Relaxed structures from a DFT study of these cases:
- the etch step (*Ge)2(*GeF)SiF + H(g) → (*Ge)2SiHF + *GeF• (H• breaking the Si-Ge dimer bond, from the Si side) on Si0.5Ge0.5(100)-(2×1), with one F on each dimer atom
- the etch step H(g) → H (on the site's own Si), with the surface's Ge-Si parted (the first reaction of H• near the Si-Ge dimer bond of (*Ge)2(*GeF)SiF) on Si0.5Ge0.5(100)-(2×1), with one F on each dimer atom

They can include metastable forms and reference structures, such as a clean host or a free molecule. Learned potentials proposed many of the starting structures, and made any amorphous part.

A slab (F8Ge28H17Si28, net moment 1 μB), relaxed in r2SCAN+rVV10 with the first 32 atoms held:
81
Lattice="11.0667 0 0 0 11.0667 0 0 0 25" pbc="T T F"
H 3.598 0.842 6.015
H 9.121 0.841 6.005
H 4.704 1.916 6.021
H 10.257 1.954 6.036
H 0.807 3.582 6.037
H 6.372 3.599 6.016
H 1.93 4.685 6.029
H 7.483 4.721 6.046
H 9.133 6.326 6.044
H 3.584 6.371 6
H 4.724 7.489 6.036
H 10.237 7.505 6.044
H 0.831 9.102 6.049
H 6.342 9.119 6.042
H 1.928 10.234 6.016
H 7.467 10.225 6.018
Ge 2.767 0 6.959
Ge 8.3 0 6.959
Si 0 2.767 6.959
Ge 5.533 2.767 6.959
Ge 2.767 5.533 6.959
Si 8.3 5.533 6.959
Si 0 8.3 6.959
Si 5.533 8.3 6.959
Si 1.383 1.383 8.343
Ge 6.917 1.383 8.343
Si 4.15 4.15 8.343
Ge 9.683 4.15 8.343
Si 1.383 6.917 8.343
Si 6.917 6.917 8.343
Ge 4.15 9.683 8.343
Ge 9.683 9.683 8.343
Si 2.739 2.799 9.672
Si 0.037 5.52 9.706
Ge 5.53 5.535 9.719
Ge 2.746 8.284 9.742
Si 8.27 8.288 9.685
Si 5.542 11.063 9.715
Ge 0.004 0.039 9.766
Ge 8.334 2.737 9.783
Ge 4.128 1.399 11.028
Ge 9.656 6.892 11.033
Si 1.37 4.125 11.095
Si 6.934 4.16 11.053
Si 1.397 9.699 11.082
Ge 6.911 9.668 11.121
Si 9.716 1.398 11.22
Ge 4.155 6.921 11.207
Ge 5.56 2.815 12.42
Si 8.242 5.516 12.4
Ge 11.056 8.32 12.416
Si 2.769 11.062 12.395
Si 0.057 2.767 12.538
Ge 2.713 5.479 12.573
Si 5.546 8.328 12.582
Ge 8.343 11.033 12.595
Si 1.419 1.302 13.835
Ge 9.686 4.234 13.826
Si 6.948 6.882 13.819
Si 4.114 9.748 13.834
Ge 6.826 1.366 13.911
Ge 4.196 4.123 13.948
Ge 1.322 6.946 13.95
Si 9.772 9.654 13.938
Si 5.002 0.424 15.115
Ge 3.267 2.177 15.098
Si 10.546 6.035 15.131
Ge 8.804 7.778 15.068
Ge 2.255 8.89 15.076
Si 0.499 10.615 15.107
Si 5.556 5.612 15.22
Ge 8.358 2.735 15.274
F 9.618 1.497 15.53
F 4.559 6.645 15.933
H 6.326 4.879 16.261
F 5.4 0.027 16.608
F 10.848 5.589 16.634
F 2.811 2.576 16.735
F 8.28 8.144 16.695
F 2.654 8.591 16.745
F 0.283 10.907 16.656

A slab (F8Ge28H17Si28, net moment 1 μB), relaxed in r2SCAN+rVV10 with the first 32 atoms held:
81
Lattice="11.0667 0 0 0 11.0667 0 0 0 25" pbc="T T F"
H 3.598 0.842 6.015
H 9.121 0.841 6.005
H 4.704 1.916 6.021
H 10.257 1.954 6.036
H 0.807 3.582 6.037
H 6.372 3.599 6.016
H 1.93 4.685 6.029
H 7.483 4.721 6.046
H 9.133 6.326 6.044
H 3.584 6.371 6
H 4.724 7.489 6.036
H 10.237 7.505 6.044
H 0.831 9.102 6.049
H 6.342 9.119 6.042
H 1.928 10.234 6.016
H 7.467 10.225 6.018
Ge 2.767 0 6.959
Ge 8.3 0 6.959
Si 0 2.767 6.959
Ge 5.533 2.767 6.959
Ge 2.767 5.533 6.959
Si 8.3 5.533 6.959
Si 0 8.3 6.959
Si 5.533 8.3 6.959
Si 1.383 1.383 8.343
Ge 6.917 1.383 8.343
Si 4.15 4.15 8.343
Ge 9.683 4.15 8.343
Si 1.383 6.917 8.343
Si 6.917 6.917 8.343
Ge 4.15 9.683 8.343
Ge 9.683 9.683 8.343
Si 2.731 2.801 9.673
Si 0.051 5.514 9.7
Ge 5.55 5.525 9.727
Ge 2.737 8.288 9.739
Si 8.257 8.306 9.687
Si 5.547 11.05 9.718
Ge 0.005 0.027 9.764
Ge 8.32 2.758 9.783
Ge 4.12 1.386 11.003
Ge 9.664 6.904 10.986
Si 1.373 4.126 11.115
Si 6.951 4.177 11.108
Si 1.38 9.68 11.101
Si 9.704 1.396 11.18
Ge 4.163 6.928 11.178
Ge 6.907 9.668 11.162
Ge 5.543 2.777 12.405
Si 8.327 5.566 12.414
Ge 11.024 8.283 12.433
Si 2.769 11.046 12.383
Si 0.027 2.743 12.515
Ge 8.333 0.022 12.601
Ge 2.748 5.502 12.563
Si 5.52 8.303 12.604
Si 1.421 1.304 13.798
Ge 9.687 4.188 13.84
Si 6.943 6.852 13.829
Ge 4.203 4.118 13.95
Ge 1.323 6.932 13.934
Si 9.763 9.673 13.904
Si 4.116 9.763 13.85
Ge 6.831 1.398 13.966
Ge 3.259 2.175 15.073
Ge 7.774 3.33 15.109
Si 6.042 5.097 15.112
Ge 2.252 8.882 15.077
Si 0.494 10.626 15.073
Si 4.999 0.436 15.151
Ge 8.212 8.373 15.24
Si 0.001 5.488 15.273
F 6.934 9.621 15.426
H 0.854 4.615 16.116
F 10.114 6.36 16.234
F 5.708 5.54 16.609
F 0.128 11.047 16.569
F 5.221 0.144 16.697
F 2.734 2.581 16.691
F 2.688 8.491 16.722
F 8.262 2.99 16.751

A slab (F8Ge28H17Si28, net moment 1 μB), relaxed in r2SCAN+rVV10 with the first 32 atoms held:
81
Lattice="11.0667 0 0 0 11.0667 0 0 0 25" pbc="T T F"
H 3.598 0.842 6.015
H 9.121 0.841 6.005
H 4.704 1.916 6.021
H 10.257 1.954 6.036
H 0.807 3.582 6.037
H 6.372 3.599 6.016
H 1.93 4.685 6.029
H 7.483 4.721 6.046
H 9.133 6.326 6.044
H 3.584 6.371 6
H 4.724 7.489 6.036
H 10.237 7.505 6.044
H 0.831 9.102 6.049
H 6.342 9.119 6.042
H 1.928 10.234 6.016
H 7.467 10.225 6.018
Ge 2.767 0 6.959
Ge 8.3 0 6.959
Si 0 2.767 6.959
Ge 5.533 2.767 6.959
Ge 2.767 5.533 6.959
Si 8.3 5.533 6.959
Si 0 8.3 6.959
Si 5.533 8.3 6.959
Si 1.383 1.383 8.343
Ge 6.917 1.383 8.343
Si 4.15 4.15 8.343
Ge 9.683 4.15 8.343
Si 1.383 6.917 8.343
Si 6.917 6.917 8.343
Ge 4.15 9.683 8.343
Ge 9.683 9.683 8.343
Si 2.731 2.802 9.675
Si 0.053 5.512 9.7
Ge 5.55 5.523 9.725
Ge 2.738 8.287 9.74
Si 8.256 8.307 9.684
Si 5.543 11.054 9.718
Ge 0.006 0.028 9.763
Ge 8.321 2.756 9.784
Ge 4.118 1.388 11.01
Ge 9.664 6.903 10.979
Si 1.373 4.126 11.119
Si 6.945 4.169 11.107
Si 1.387 9.686 11.1
Si 9.712 1.401 11.183
Ge 4.16 6.92 11.178
Ge 6.905 9.67 11.157
Ge 5.538 2.778 12.419
Si 8.322 5.565 12.399
Ge 11.026 8.287 12.416
Si 2.768 11.052 12.395
Si 0.027 2.749 12.526
Ge 8.331 0.026 12.593
Ge 2.745 5.502 12.573
Si 5.516 8.305 12.594
Si 1.424 1.314 13.818
Ge 9.674 4.199 13.836
Si 6.932 6.842 13.809
Ge 1.314 6.943 13.927
Si 9.774 9.683 13.884
Si 4.119 9.758 13.852
Ge 6.836 1.391 13.97
Ge 4.192 4.114 13.972
Si 5.008 0.426 15.149
Ge 3.27 2.161 15.103
Ge 7.771 3.331 15.105
Si 6.039 5.097 15.113
Ge 2.252 8.882 15.074
Si 0.495 10.627 15.075
Ge 8.265 8.322 15.189
Si 11.056 5.501 15.262
F 7.014 9.541 15.549
F 0.998 4.481 15.974
H 10.27 6.216 16.303
F 5.729 5.558 16.609
F 0.11 11.026 16.572
F 5.242 0.12 16.691
F 8.268 3.013 16.749
F 2.672 8.482 16.722
F 2.837 2.46 16.763
